Relaxed point defects in ZrO2 (Pbca)

Each is one defect in a periodic cell, named by the atoms that it adds and removes. Nearby atoms may have rearranged, and its site needn't be the most stable one. Unless it was free, the lattice is the bulk crystal's, which may come from another functional.

One interstitial He atom (HeO16Zr8), relaxed in r2SCAN with the lattice free:
25
Lattice="-0.0077 5.2344 0.0012 0.0098 10.4699 5.3353 10.2425 5.2193 0.0494" pbc="T T T"
He 4.318 5.378 0.184
O 7.404 9.171 0.545
O 7.931 6.55 0.556
Zr 1.374 5.482 0.851
Zr 3.685 8.07 0.878
O 5.463 6.987 0.982
O 9.89 9.574 0.951
O 0.316 6.982 1.819
O 4.822 9.516 1.915
Zr 6.543 10.692 1.925
Zr 8.809 13.306 1.901
O 2.815 6.534 2.215
O 2.296 9.168 2.199
O 7.927 11.778 3.221
O 7.426 14.396 3.215
Zr 1.393 7.667 3.533
Zr 3.695 10.249 3.513
O 5.447 11.352 3.621
O 9.898 13.99 3.623
O 0.294 11.389 4.479
O 4.768 13.918 4.494
Zr 6.524 12.877 4.574
Zr 8.813 15.492 4.571
O 2.724 11.876 4.883
O 2.307 14.463 4.874
